Relaxed structures from a DFT study of Se on O's site in ZrO2 (P21/c)

They can include metastable forms and reference structures, such as a clean host or a free molecule. Learned potentials proposed many of the starting structures, and made any amorphous part.

A periodic cell (O95SeZr48, charge +2), relaxed in HSE06:
144
Lattice="-4.2653 -10.3944 -5.2491 4.2653 -10.3944 5.2491 -11.1837 5.1972 5.2491" pbc="T T T"
Zr -3.387 -10.199 -3.713
O -4.939 -9.078 -2.732
O -4.486 -11.747 -2.493
O -4.463 -6.542 -2.51
O -2.6 -14.681 -1.84
O -7.761 -9.522 -1.827
O -2.599 -9.485 -1.85
O -2.654 -4.325 -1.816
Zr -6.055 -10.625 -1.513
Zr -6.036 -5.421 -1.539
Zr -3.811 -13.217 -1.091
Zr -8.945 -8.018 -1.097
Zr -3.83 -8.039 -1.094
O -2.063 -17.264 -0.766
O -7.263 -12.104 -0.781
O -2.113 -12.086 -0.769
O -12.426 -6.876 -0.754
O -7.236 -6.928 -0.811
O -2.145 -6.905 -0.747
O -0.234 -19.532 -0.129
O -5.381 -14.321 -0.112
O -0.232 -14.318 -0.12
O -10.537 -9.131 -0.13
O -5.396 -9.138 -0.105
O -0.234 -9.134 -0.121
O -10.533 -3.962 -0.111
O -5.373 -3.931 -0.107
O -0.236 -3.944 -0.088
O -4.93 -11.654 0.142
O -10.074 -6.479 0.114
O -4.928 -6.459 0.114
O -3.051 -13.86 0.813
O -8.21 -8.691 0.789
O -3.061 -8.72 0.783
O -13.371 -3.538 0.758
O -3.039 -3.512 0.785
O -8.23 -3.417 0.842
Zr -6.44 -2.457 1.044
Zr -1.306 -17.964 1.107
Zr -6.492 -12.785 1.105
Zr -1.337 -12.764 1.1
Zr -11.651 -7.576 1.102
Zr -6.519 -7.569 1.067
Zr -1.358 -7.606 1.125
Zr -11.718 -2.446 1.092
Zr -1.338 -2.398 1.109
Zr 0.896 -15.374 1.514
Zr -4.216 -15.341 1.545
Zr -9.395 -10.181 1.535
Zr -4.264 -10.177 1.532
Zr 0.906 -10.174 1.5
Zr -9.426 -4.977 1.517
Zr -4.23 -4.982 1.514
Zr 0.892 -4.992 1.541
Zr -4.193 0.232 1.507
O -2.52 -16.469 1.833
O -2.536 -11.253 1.848
O -7.698 -6.057 1.805
O -2.545 -0.919 1.844
O -7.723 -0.771 1.788
O -7.684 -11.294 1.855
O -12.868 -6.125 1.857
O -2.58 -6.148 1.895
O -0.68 -14.256 2.505
O -5.818 -14.248 2.511
O -10.956 -9.059 2.502
O -0.646 -9.083 2.478
O -5.832 -9.039 2.519
O -10.985 -3.865 2.508
O -5.812 -3.873 2.484
O -0.692 -3.889 2.525
O -5.789 1.355 2.498
O -5.333 -16.907 2.746
O -10.513 -11.728 2.728
O -0.176 -11.732 2.723
O -10.514 -6.524 2.735
O -5.396 -6.506 2.709
O -5.443 -1.333 2.726
O -5.347 -11.703 2.788
O -0.233 -6.538 2.764
O -10.578 -1.349 2.806
O -8.66 0.991 3.258
O -8.625 -14.705 3.386
O -8.63 -9.496 3.424
O 1.696 -9.487 3.383
O -3.441 -9.338 3.421
O -8.663 -4.293 3.415
O -3.505 -4.32 3.42
O -3.523 -14.758 3.459
Zr -6.937 -15.828 3.732
Zr -12.069 -10.601 3.72
Zr -6.955 -10.632 3.736
Zr -1.717 -10.617 3.687
Zr -12.097 -5.424 3.723
Zr -6.978 -5.368 3.709
Zr -1.799 -5.421 3.741
Zr -12.176 -0.226 3.804
Zr -6.931 -0.175 3.755
Zr -4.807 -7.884 4.046
Zr -9.861 -13.225 4.122
Zr 0.462 -13.2 4.142
Zr -9.85 -8.007 4.143
Zr 0.542 -8.002 4.116
Zr -4.699 -2.81 4.141
Zr -4.68 -13.22 4.153
Zr -9.865 -2.828 4.177
Zr -9.854 2.391 4.168
O -2.878 -12.281 4.343
O -8.162 -12.119 4.442
O -8.125 -6.894 4.443
O -8.16 -1.645 4.419
O 2.171 -12.105 4.454
O -3.042 -6.943 4.576
O -0.921 -9.073 5.075
O -6.269 -3.92 5.111
O -6.207 -9.075 5.198
O -5.79 -6.459 5.348
O -10.918 -11.655 5.359
O -5.901 -11.691 5.401
O -0.633 -11.65 5.358
O -10.948 -6.462 5.355
O -0.632 -6.424 5.377
O -10.988 -1.281 5.402
O -5.807 -1.257 5.363
O -10.961 3.918 5.378
Se -3.349 -9.907 5.638
O -9.087 -8.682 6.038
O -9.07 -3.489 6.015
O -3.924 -3.52 6.027
O -9.059 1.647 5.997
O 1.286 -8.685 6.058
Zr -7.412 -7.543 6.346
Zr -7.37 -2.371 6.339
Zr -2.066 -7.506 6.368
Zr -5.118 -4.985 6.774
Zr -5.501 -10.272 6.894
O -8.562 -11.279 7.088
O -3.453 -6.222 7.115
O -8.572 -6.073 7.072
O -8.59 -0.92 7.095
O -6.691 -3.864 7.732
O -6.847 -9.037 7.812
O -6.247 -6.535 7.984
Zr -7.811 -5.42 8.973

A periodic cell (O95SeZr48), relaxed in HSE06:
144
Lattice="-4.2653 -10.3944 -5.2491 4.2653 -10.3944 5.2491 -11.1837 5.1972 5.2491" pbc="T T T"
Zr -3.342 -10.167 -3.723
O -4.939 -9.093 -2.766
O -4.477 -11.755 -2.502
O -4.534 -6.598 -2.535
O -7.762 -9.524 -1.857
O -2.621 -14.711 -1.819
O -2.625 -9.541 -1.808
O -2.87 -4.606 -1.719
Zr -6.039 -10.618 -1.55
Zr -6.104 -5.494 -1.54
Zr -3.814 -13.22 -1.092
Zr -8.976 -8.035 -1.104
Zr -3.815 -8.033 -1.1
O -2.083 -17.311 -0.82
O -7.233 -12.107 -0.831
O -2.091 -12.116 -0.802
O -7.264 -6.951 -0.793
O -2.053 -7.005 -0.824
O -12.404 -6.898 -0.803
O -0.168 -19.438 -0.129
O -5.389 -14.343 -0.122
O -0.242 -14.318 -0.107
O -5.391 -9.151 -0.129
O -0.217 -9.155 -0.106
O -10.538 -9.122 -0.117
O -5.523 -4.033 -0.067
O -0.184 -4.021 -0.053
O -10.539 -3.931 -0.113
O -4.92 -11.664 0.114
O -10.069 -6.46 0.121
O -4.919 -6.501 0.109
O -3.077 -13.879 0.806
O -8.208 -8.689 0.8
O -3.068 -8.682 0.81
O -13.329 -3.452 0.817
O -8.25 -3.458 0.834
O -3.135 -3.449 0.79
Zr -1.344 -17.978 1.083
Zr -6.488 -12.763 1.091
Zr -1.359 -12.768 1.08
Zr -11.648 -7.576 1.096
Zr -6.497 -7.581 1.106
Zr -1.333 -7.605 1.103
Zr -11.607 -2.369 1.121
Zr -6.538 -2.383 1.136
Zr -1.336 -2.442 1.135
Zr -4.275 -15.377 1.525
Zr 0.888 -15.395 1.549
Zr -9.397 -10.171 1.539
Zr -4.263 -10.178 1.52
Zr 0.958 -10.168 1.496
Zr -9.409 -4.99 1.541
Zr -4.259 -4.999 1.533
Zr 0.911 -4.998 1.528
Zr -4.248 0.196 1.509
O -2.52 -0.902 1.747
O -2.58 -16.51 1.815
O -7.681 -11.276 1.83
O -2.561 -11.271 1.808
O -12.815 -6.065 1.828
O -7.683 -6.071 1.821
O -2.524 -6.079 1.801
O -7.692 -0.865 1.826
O -0.788 -14.294 2.501
O -5.831 -14.244 2.503
O -5.832 -9.053 2.509
O -0.649 -9.071 2.517
O -10.967 -9.042 2.515
O -10.973 -3.857 2.52
O -5.83 -3.857 2.521
O -0.687 -3.878 2.516
O -5.82 1.329 2.497
O -5.367 -16.94 2.748
O -0.28 -11.767 2.728
O -10.494 -11.686 2.749
O -5.357 -11.724 2.747
O -5.363 -6.531 2.736
O -0.205 -6.541 2.743
O -5.364 -1.329 2.731
O -10.504 -6.531 2.753
O -10.529 -1.325 2.758
O -8.634 -14.682 3.419
O -3.537 -14.745 3.438
O -8.654 -9.528 3.447
O -3.515 -9.517 3.427
O 1.701 -9.52 3.413
O -3.5 -4.327 3.417
O -8.642 0.92 3.435
O -8.667 -4.335 3.465
Zr -6.938 -15.807 3.727
Zr -12.073 -10.592 3.728
Zr -6.906 -10.582 3.729
Zr -1.808 -10.611 3.705
Zr -12.074 -5.419 3.73
Zr -6.945 -5.42 3.743
Zr -1.784 -5.43 3.719
Zr -12.142 -0.231 3.745
Zr -6.94 -0.191 3.712
Se 2.468 -12.556 3.766
Zr 0.145 -13.329 4.135
Zr 0.463 -8.026 4.145
Zr -4.691 -2.812 4.131
Zr -4.703 -13.215 4.151
Zr -9.76 -13.131 4.154
Zr -9.835 -8.014 4.164
Zr -4.705 -8.002 4.158
Zr -9.855 -2.798 4.155
Zr -9.883 2.411 4.159
O -2.967 -12.145 4.439
O -8.09 -6.983 4.414
O -2.97 -6.926 4.435
O -8.118 -1.708 4.417
O -8.081 -12.081 4.468
O -1.107 -9.159 5.128
O -6.269 -9.113 5.145
O -6.256 -3.919 5.117
O -5.778 -6.455 5.346
O -0.673 -11.709 5.353
O -10.945 -11.635 5.367
O -5.782 -11.643 5.376
O -10.936 -6.462 5.374
O -0.649 -6.479 5.36
O -10.968 -1.289 5.369
O -5.794 -1.242 5.353
O -10.957 3.992 5.392
O -3.935 -8.671 6.047
O 1.22 -8.704 6.023
O -3.922 -3.462 6.02
O -9.124 -8.64 6.116
O -9.144 -3.351 6.079
O -9.104 1.747 6.06
Zr -2.219 -7.584 6.342
Zr -7.369 -2.334 6.308
Zr -7.401 -7.531 6.391
Zr -5.091 -4.978 6.727
Zr -5.146 -10.146 6.785
O -8.357 -5.76 6.775
O -3.376 -6.05 7.043
O -8.552 -11.241 7.06
O -8.525 -0.831 7.052
O -6.615 -3.757 7.711
O -6.674 -9.062 7.76
O -6.125 -6.449 7.96
Zr -7.626 -5.143 8.87

A periodic cell (O95SeZr48, charge -1, net moment 1 μB), relaxed in HSE06:
144
Lattice="-4.2653 -10.3944 -5.2491 4.2653 -10.3944 5.2491 -11.1837 5.1972 5.2491" pbc="T T T"
Zr -3.347 -10.168 -3.722
O -4.944 -9.095 -2.764
O -4.481 -11.756 -2.508
O -4.508 -6.601 -2.54
O -7.759 -9.526 -1.854
O -2.623 -14.709 -1.823
O -2.629 -9.548 -1.811
O -2.813 -4.63 -1.76
Zr -6.04 -10.62 -1.551
Zr -6.048 -5.446 -1.529
Zr -3.815 -13.219 -1.093
Zr -8.951 -8.024 -1.105
Zr -3.813 -8.03 -1.1
O -2.084 -17.305 -0.817
O -7.234 -12.11 -0.829
O -2.091 -12.115 -0.805
O -2.04 -7.024 -0.828
O -12.405 -6.9 -0.805
O -7.243 -6.949 -0.788
O -0.173 -19.445 -0.123
O -5.391 -14.34 -0.124
O -0.233 -14.318 -0.128
O -5.39 -9.154 -0.13
O -0.218 -9.164 -0.104
O -10.529 -9.118 -0.123
O -0.188 -4.02 -0.061
O -10.549 -3.936 -0.118
O -5.662 -4.025 0.033
O -4.922 -11.665 0.111
O -10.066 -6.456 0.119
O -4.892 -6.513 0.124
O -3.079 -13.878 0.797
O -8.207 -8.683 0.804
O -3.063 -8.691 0.808
O -13.331 -3.456 0.815
O -3.143 -3.492 0.788
O -8.29 -3.424 0.859
Zr -1.35 -17.969 1.093
Zr -6.485 -12.767 1.092
Zr -1.35 -12.767 1.088
Zr -11.645 -7.575 1.088
Zr -6.498 -7.569 1.099
Zr -1.337 -7.603 1.103
Zr -11.599 -2.377 1.112
Zr -6.517 -2.385 1.134
Zr -1.353 -2.445 1.122
Zr -4.259 -15.374 1.535
Zr 0.899 -15.395 1.541
Zr -9.398 -10.171 1.532
Zr -4.264 -10.178 1.523
Zr 0.948 -10.181 1.504
Zr -9.405 -4.982 1.54
Zr 0.905 -4.996 1.524
Zr -4.26 0.196 1.5
Zr -4.284 -5.007 1.551
O -2.531 -0.914 1.747
O -2.579 -16.517 1.821
O -7.68 -11.273 1.821
O -2.582 -11.283 1.812
O -12.818 -6.067 1.822
O -7.685 -6.063 1.829
O -2.533 -6.091 1.812
O -7.695 -0.853 1.837
O -0.812 -14.312 2.45
O -5.836 -14.248 2.501
O -5.835 -9.053 2.507
O -0.649 -9.068 2.516
O -10.967 -9.044 2.503
O -10.978 -3.862 2.521
O -0.692 -3.878 2.51
O -5.817 1.331 2.494
O -5.835 -3.855 2.572
O -5.365 -16.939 2.748
O -0.302 -11.763 2.711
O -10.496 -11.687 2.747
O -5.363 -11.727 2.745
O -10.508 -6.535 2.747
O -5.372 -6.533 2.746
O -0.204 -6.537 2.744
O -5.36 -1.33 2.741
O -10.515 -1.335 2.751
O -8.639 -14.69 3.424
O -3.533 -14.724 3.435
O -8.657 -9.534 3.443
O -3.515 -9.513 3.426
O 1.701 -9.512 3.414
O -3.5 -4.326 3.427
O -8.643 0.921 3.443
O -8.676 -4.343 3.479
Zr -6.936 -15.809 3.725
Zr -12.073 -10.591 3.726
Zr -6.907 -10.584 3.725
Zr -1.799 -10.625 3.707
Zr -12.075 -5.422 3.727
Zr -1.786 -5.429 3.72
Zr -12.139 -0.235 3.723
Zr -6.941 -0.191 3.71
Se 2.425 -12.551 3.76
Zr -6.95 -5.418 3.757
Zr 0.462 -8.025 4.144
Zr -4.697 -2.813 4.144
Zr 0.123 -13.412 4.166
Zr -4.698 -13.217 4.155
Zr -9.768 -13.135 4.157
Zr -9.835 -8.014 4.155
Zr -4.705 -8.009 4.16
Zr -9.858 -2.8 4.161
Zr -9.89 2.408 4.158
O -2.976 -12.137 4.444
O -8.088 -6.988 4.414
O -2.974 -6.921 4.44
O -8.118 -1.713 4.422
O -8.08 -12.095 4.451
O -6.268 -9.113 5.14
O -1.112 -9.141 5.122
O -6.264 -3.921 5.141
O -0.689 -11.673 5.362
O -10.945 -11.639 5.361
O -5.79 -11.635 5.369
O -10.928 -6.466 5.365
O -5.78 -6.454 5.354
O -0.649 -6.474 5.361
O -10.964 -1.291 5.374
O -5.798 -1.244 5.358
O -10.964 3.987 5.39
O -3.935 -8.668 6.049
O 1.218 -8.707 6.021
O -3.926 -3.461 6.031
O -9.119 -8.641 6.102
O -9.15 -3.353 6.086
O -9.105 1.747 6.059
Zr -2.216 -7.582 6.341
Zr -7.377 -2.339 6.315
Zr -7.405 -7.534 6.396
Zr -5.097 -4.979 6.738
Zr -5.14 -10.153 6.785
O -8.359 -5.762 6.775
O -8.532 -11.251 7.029
O -3.379 -6.051 7.045
O -8.53 -0.83 7.051
O -6.623 -3.759 7.723
O -6.664 -9.062 7.755
O -6.129 -6.451 7.966
Zr -7.634 -5.158 8.882

A periodic cell (O95SeZr48, charge +2), relaxed in DD-r2SCAN (20.6% exact exchange):
144
Lattice="-4.2734 -10.3983 -5.2344 4.2734 -10.3983 5.2344 -11.1317 5.1992 5.2344" pbc="T T T"
Zr -3.392 -10.204 -3.703
O -4.942 -9.077 -2.719
O -4.474 -11.751 -2.492
O -4.45 -6.542 -2.51
O -2.615 -14.709 -1.811
O -7.764 -9.551 -1.798
O -2.615 -9.51 -1.827
O -2.673 -4.35 -1.787
Zr -6.04 -10.621 -1.508
Zr -6.022 -5.414 -1.534
Zr -3.805 -13.214 -1.087
Zr -8.922 -8.014 -1.093
Zr -3.824 -8.034 -1.094
O -2.035 -17.295 -0.785
O -7.226 -12.132 -0.8
O -2.091 -12.113 -0.788
O -7.197 -6.954 -0.831
O -12.376 -6.897 -0.767
O -2.121 -6.931 -0.77
O -0.239 -19.539 -0.122
O -5.372 -14.329 -0.105
O -0.237 -14.322 -0.113
O -10.512 -9.133 -0.121
O -5.387 -9.14 -0.1
O -0.238 -9.137 -0.116
O -10.508 -3.961 -0.104
O -5.364 -3.932 -0.102
O -0.242 -3.946 -0.081
O -4.908 -11.656 0.134
O -10.034 -6.476 0.107
O -4.904 -6.456 0.107
O -3.056 -13.837 0.833
O -8.2 -8.665 0.809
O -3.061 -8.7 0.788
O -13.348 -3.508 0.779
O -3.045 -3.483 0.805
O -8.216 -3.392 0.858
Zr -6.417 -2.458 1.044
Zr -1.295 -17.972 1.105
Zr -6.466 -12.792 1.103
Zr -1.326 -12.772 1.098
Zr -11.61 -7.58 1.1
Zr -6.492 -7.574 1.064
Zr -1.347 -7.613 1.12
Zr -11.675 -2.449 1.091
Zr -1.327 -2.401 1.107
Zr 0.901 -15.381 1.51
Zr -4.196 -15.348 1.541
Zr -9.362 -10.187 1.531
Zr -4.243 -10.18 1.524
Zr 0.911 -10.179 1.495
Zr -9.39 -4.981 1.512
Zr -4.213 -4.985 1.508
Zr 0.895 -4.997 1.54
Zr -4.175 0.23 1.504
O -2.484 -16.443 1.807
O -7.636 -11.272 1.828
O -2.505 -11.237 1.823
O -12.805 -6.101 1.832
O -7.648 -6.031 1.778
O -2.51 -0.89 1.816
O -7.693 -0.765 1.782
O -2.548 -6.126 1.868
O -0.673 -14.254 2.504
O -5.798 -14.249 2.511
O -10.92 -9.058 2.502
O -0.636 -9.08 2.474
O -5.815 -9.04 2.516
O -10.948 -3.864 2.506
O -5.792 -3.868 2.484
O -0.687 -3.885 2.524
O -5.768 1.359 2.498
O -5.297 -16.914 2.732
O -10.463 -11.732 2.714
O -0.158 -11.733 2.711
O -10.463 -6.526 2.721
O -5.361 -6.51 2.695
O -5.409 -1.329 2.711
O -5.311 -11.705 2.775
O -0.215 -6.539 2.752
O -10.534 -1.353 2.798
O -8.632 0.978 3.265
O -8.601 -14.73 3.396
O -8.609 -9.522 3.437
O 1.688 -9.513 3.396
O -3.421 -9.343 3.396
O -8.639 -4.317 3.427
O -3.498 -4.342 3.43
O -3.514 -14.781 3.471
Zr -6.899 -15.826 3.722
Zr -12.016 -10.597 3.711
Zr -6.918 -10.629 3.726
Zr -1.699 -10.61 3.672
Zr -12.045 -5.418 3.712
Zr -6.938 -5.364 3.7
Zr -1.778 -5.416 3.732
Zr -6.895 -0.168 3.748
Zr -12.126 -0.218 3.797
Zr -4.773 -7.887 4.029
Zr -9.816 -13.221 4.111
Zr -4.651 -13.214 4.143
Zr 0.477 -13.195 4.13
Zr -9.804 -8.002 4.131
Zr 0.558 -7.996 4.103
Zr -4.668 -2.804 4.129
Zr -9.82 -2.822 4.166
Zr -9.81 2.401 4.159
O -2.842 -12.29 4.317
O -8.1 -12.146 4.409
O 2.201 -12.132 4.419
O -8.062 -6.92 4.408
O -8.105 -1.662 4.392
O -3.001 -6.96 4.552
O -0.899 -9.074 5.063
O -6.237 -3.922 5.103
O -6.174 -9.078 5.186
O -10.855 -11.653 5.339
O -0.606 -11.648 5.338
O -10.887 -6.459 5.335
O -5.742 -6.458 5.329
O -5.761 -1.253 5.342
O -5.854 -11.692 5.381
O -0.597 -6.423 5.355
O -10.928 -1.277 5.384
O -10.901 3.925 5.358
Se -3.317 -9.91 5.637
O -9.055 -8.655 6.043
O -9.036 -3.464 6.02
O -3.903 -3.498 6.029
O -9.024 1.671 6.001
O 1.285 -8.656 6.069
Zr -7.364 -7.546 6.329
Zr -2.026 -7.513 6.348
Zr -7.322 -2.374 6.323
Zr -5.077 -4.99 6.756
Zr -5.467 -10.276 6.876
O -8.485 -11.249 7.044
O -8.498 -6.044 7.028
O -3.402 -6.209 7.081
O -8.52 -0.895 7.058
O -6.647 -3.862 7.717
O -6.803 -9.034 7.797
O -6.19 -6.538 7.957
Zr -7.75 -5.414 8.948

A periodic cell (O95SeZr48), relaxed in DD-r2SCAN (20.6% exact exchange):
144
Lattice="-4.2734 -10.3983 -5.2344 4.2734 -10.3983 5.2344 -11.1317 5.1992 5.2344" pbc="T T T"
Zr -3.348 -10.177 -3.712
O -4.942 -9.094 -2.752
O -4.466 -11.761 -2.504
O -4.523 -6.602 -2.534
O -2.638 -14.745 -1.793
O -7.762 -9.55 -1.832
O -2.643 -9.572 -1.78
O -2.88 -4.622 -1.698
Zr -6.026 -10.617 -1.544
Zr -6.091 -5.492 -1.535
Zr -3.808 -13.222 -1.09
Zr -8.956 -8.033 -1.1
Zr -3.807 -8.031 -1.097
O -2.062 -17.342 -0.839
O -7.197 -12.137 -0.848
O -2.07 -12.147 -0.822
O -7.228 -6.979 -0.811
O -2.032 -7.03 -0.844
O -12.353 -6.928 -0.821
O -0.174 -19.452 -0.122
O -5.381 -14.352 -0.116
O -0.248 -14.329 -0.101
O -5.382 -9.155 -0.122
O -0.223 -9.163 -0.099
O -10.514 -9.13 -0.111
O -5.513 -4.037 -0.06
O -10.516 -3.936 -0.105
O -0.189 -4.023 -0.048
O -4.898 -11.667 0.106
O -10.032 -6.462 0.114
O -4.898 -6.501 0.103
O -3.082 -13.861 0.824
O -8.199 -8.668 0.818
O -3.073 -8.66 0.828
O -13.305 -3.43 0.837
O -3.135 -3.433 0.805
O -8.241 -3.437 0.853
Zr -1.334 -17.991 1.08
Zr -6.462 -12.774 1.089
Zr -1.351 -12.778 1.077
Zr -11.609 -7.585 1.094
Zr -6.473 -7.589 1.104
Zr -1.323 -7.614 1.1
Zr -11.569 -2.376 1.119
Zr -6.515 -2.39 1.136
Zr -1.328 -2.446 1.133
Zr -4.258 -15.389 1.521
Zr 0.889 -15.406 1.544
Zr -9.365 -10.182 1.533
Zr -4.246 -10.187 1.515
Zr 0.963 -10.183 1.492
Zr -9.378 -4.999 1.535
Zr -4.241 -5.008 1.528
Zr 0.913 -5.007 1.522
Zr -4.231 0.19 1.505
O -2.492 -0.884 1.728
O -2.548 -16.494 1.79
O -7.634 -11.258 1.804
O -2.529 -11.251 1.78
O -7.637 -6.05 1.796
O -2.492 -6.059 1.775
O -12.753 -6.042 1.801
O -7.644 -0.842 1.801
O -0.781 -14.297 2.5
O -5.811 -14.249 2.503
O -5.812 -9.055 2.508
O -0.643 -9.075 2.515
O -10.932 -9.045 2.514
O -10.938 -3.858 2.519
O -5.81 -3.859 2.521
O -0.681 -3.877 2.515
O -5.799 1.329 2.497
O -5.333 -16.95 2.733
O -0.263 -11.771 2.713
O -10.447 -11.696 2.735
O -5.324 -11.732 2.733
O -10.457 -6.538 2.738
O -5.331 -6.537 2.723
O -0.186 -6.547 2.728
O -10.481 -1.329 2.744
O -5.331 -1.334 2.72
O -3.531 -14.775 3.449
O -8.614 -14.714 3.432
O -3.51 -9.548 3.438
O 1.699 -9.546 3.418
O -3.493 -4.354 3.428
O -8.619 0.892 3.448
O -8.632 -9.558 3.456
O -8.647 -4.362 3.476
Zr -6.902 -15.81 3.717
Se 2.474 -12.564 3.749
Zr -12.023 -10.593 3.717
Zr -6.872 -10.583 3.719
Zr -1.787 -10.61 3.694
Zr -12.023 -5.417 3.72
Zr -6.912 -5.418 3.736
Zr -1.763 -5.429 3.709
Zr -12.093 -0.225 3.734
Zr -6.903 -0.19 3.704
Zr 0.157 -13.328 4.126
Zr -4.674 -13.216 4.139
Zr -9.719 -13.134 4.142
Zr -4.677 -8.002 4.146
Zr 0.479 -8.027 4.13
Zr -9.812 -2.796 4.144
Zr -4.662 -2.81 4.12
Zr -9.836 2.413 4.147
Zr -9.791 -8.015 4.151
O -2.922 -12.178 4.405
O -8.022 -12.115 4.434
O -8.033 -7.01 4.382
O -2.926 -6.956 4.401
O -8.059 -1.739 4.383
O -1.09 -9.165 5.118
O -6.238 -9.119 5.137
O -6.223 -3.924 5.109
O -0.647 -11.71 5.335
O -10.886 -11.639 5.346
O -5.734 -6.457 5.326
O -0.618 -6.481 5.338
O -10.91 -1.286 5.347
O -5.75 -1.243 5.333
O -5.737 -11.646 5.355
O -10.877 -6.465 5.352
O -10.897 3.994 5.368
O 1.224 -8.688 6.023
O -3.904 -3.439 6.025
O -3.917 -8.651 6.05
O -9.086 -8.63 6.108
O -9.11 -3.335 6.083
O -9.073 1.772 6.066
Zr -2.187 -7.594 6.324
Zr -7.324 -2.344 6.291
Zr -7.353 -7.543 6.37
O -8.293 -5.754 6.735
Zr -5.05 -4.985 6.708
Zr -5.106 -10.159 6.766
O -8.485 -11.222 7.022
O -3.321 -6.03 7.002
O -8.456 -0.808 7.008
O -6.628 -9.069 7.743
O -6.571 -3.758 7.696
O -6.073 -6.459 7.932
Zr -7.57 -5.149 8.85

A periodic cell (O95SeZr48, charge -1, net moment 1 μB), relaxed in DD-r2SCAN (20.6% exact exchange):
144
Lattice="-4.2734 -10.3983 -5.2344 4.2734 -10.3983 5.2344 -11.1317 5.1992 5.2344" pbc="T T T"
Zr -3.352 -10.179 -3.713
O -4.946 -9.097 -2.751
O -4.471 -11.763 -2.51
O -4.497 -6.605 -2.54
O -2.638 -14.743 -1.8
O -7.758 -9.552 -1.83
O -2.645 -9.578 -1.786
O -2.817 -4.647 -1.746
Zr -6.027 -10.62 -1.545
Zr -6.034 -5.444 -1.524
Zr -3.808 -13.222 -1.093
Zr -8.93 -8.022 -1.102
Zr -3.804 -8.029 -1.099
O -2.063 -17.337 -0.837
O -7.198 -12.14 -0.846
O -2.07 -12.146 -0.828
O -7.207 -6.973 -0.805
O -2.018 -7.05 -0.849
O -12.354 -6.93 -0.824
O -0.179 -19.46 -0.117
O -5.382 -14.349 -0.118
O -0.237 -14.328 -0.125
O -5.38 -9.158 -0.123
O -0.223 -9.173 -0.097
O -10.504 -9.126 -0.118
O -0.192 -4.024 -0.057
O -10.523 -3.942 -0.112
O -5.654 -4.035 0.043
O -4.899 -11.667 0.102
O -10.028 -6.459 0.111
O -4.869 -6.512 0.117
O -3.083 -13.863 0.812
O -8.197 -8.662 0.822
O -3.066 -8.67 0.824
O -3.142 -3.479 0.803
O -13.306 -3.435 0.834
O -8.279 -3.404 0.877
Zr -1.339 -17.983 1.089
Zr -6.458 -12.778 1.089
Zr -1.341 -12.778 1.081
Zr -11.606 -7.585 1.085
Zr -6.472 -7.578 1.097
Zr -1.325 -7.612 1.099
Zr -1.345 -2.451 1.119
Zr -11.561 -2.385 1.109
Zr -6.496 -2.393 1.135
Zr -4.241 -15.387 1.529
Zr 0.904 -15.406 1.533
Zr -9.364 -10.183 1.525
Zr -4.246 -10.187 1.516
Zr 0.953 -10.197 1.5
Zr -9.372 -4.991 1.534
Zr -4.266 -5.016 1.549
Zr 0.909 -5.005 1.517
Zr -4.243 0.189 1.496
O -2.503 -0.897 1.728
O -2.548 -16.504 1.796
O -7.631 -11.253 1.794
O -2.551 -11.265 1.784
O -2.502 -6.074 1.788
O -12.755 -6.045 1.794
O -7.639 -6.044 1.806
O -7.647 -0.831 1.812
O -0.804 -14.315 2.442
O -5.815 -14.253 2.501
O -5.814 -9.056 2.506
O -0.643 -9.071 2.514
O -10.931 -9.047 2.5
O -10.942 -3.864 2.52
O -0.686 -3.878 2.508
O -5.796 1.331 2.493
O -5.814 -3.856 2.573
O -5.331 -16.949 2.733
O -0.286 -11.767 2.695
O -10.449 -11.697 2.732
O -5.329 -11.736 2.73
O -10.46 -6.541 2.731
O -5.34 -6.54 2.734
O -0.184 -6.544 2.728
O -10.467 -1.34 2.737
O -5.327 -1.334 2.73
O -3.524 -14.754 3.443
O -8.619 -14.724 3.436
O -3.508 -9.543 3.436
O 1.7 -9.538 3.416
O -3.492 -4.354 3.44
O -8.635 -9.565 3.451
O -8.655 -4.371 3.489
O -8.62 0.892 3.456
Zr -6.9 -15.812 3.714
Se 2.432 -12.559 3.743
Zr -12.022 -10.593 3.714
Zr -6.873 -10.586 3.716
Zr -1.777 -10.626 3.696
Zr -12.023 -5.421 3.716
Zr -1.763 -5.43 3.71
Zr -12.087 -0.23 3.711
Zr -6.904 -0.19 3.702
Zr -6.916 -5.417 3.75
Zr -4.669 -13.219 4.143
Zr -9.725 -13.139 4.144
Zr -9.789 -8.016 4.14
Zr -4.676 -8.009 4.147
Zr 0.478 -8.026 4.129
Zr -9.813 -2.8 4.148
Zr -4.667 -2.811 4.134
Zr -9.843 2.41 4.146
Zr 0.133 -13.415 4.156
O -2.933 -12.169 4.411
O -8.019 -12.13 4.414
O -8.03 -7.016 4.381
O -2.93 -6.951 4.407
O -8.058 -1.744 4.388
O -6.237 -9.12 5.132
O -1.094 -9.147 5.112
O -6.23 -3.927 5.133
O -0.666 -11.674 5.346
O -10.885 -11.645 5.339
O -5.745 -11.639 5.347
O -10.869 -6.47 5.341
O -5.735 -6.457 5.334
O -0.617 -6.476 5.339
O -5.754 -1.246 5.337
O -10.904 -1.29 5.351
O -10.903 3.988 5.366
O 1.225 -8.694 6.02
O -3.907 -3.438 6.037
O -9.08 -8.631 6.092
O -3.917 -8.649 6.053
O -9.115 -3.338 6.089
O -9.073 1.771 6.064
Zr -2.183 -7.593 6.322
Zr -7.331 -2.35 6.298
Zr -7.356 -7.547 6.376
O -8.294 -5.755 6.733
Zr -5.055 -4.987 6.717
Zr -5.1 -10.166 6.765
O -8.463 -11.233 6.988
O -3.324 -6.032 7.003
O -8.459 -0.807 7.007
O -6.618 -9.07 7.738
O -6.578 -3.761 7.708
O -6.077 -6.461 7.938
Zr -7.578 -5.164 8.861
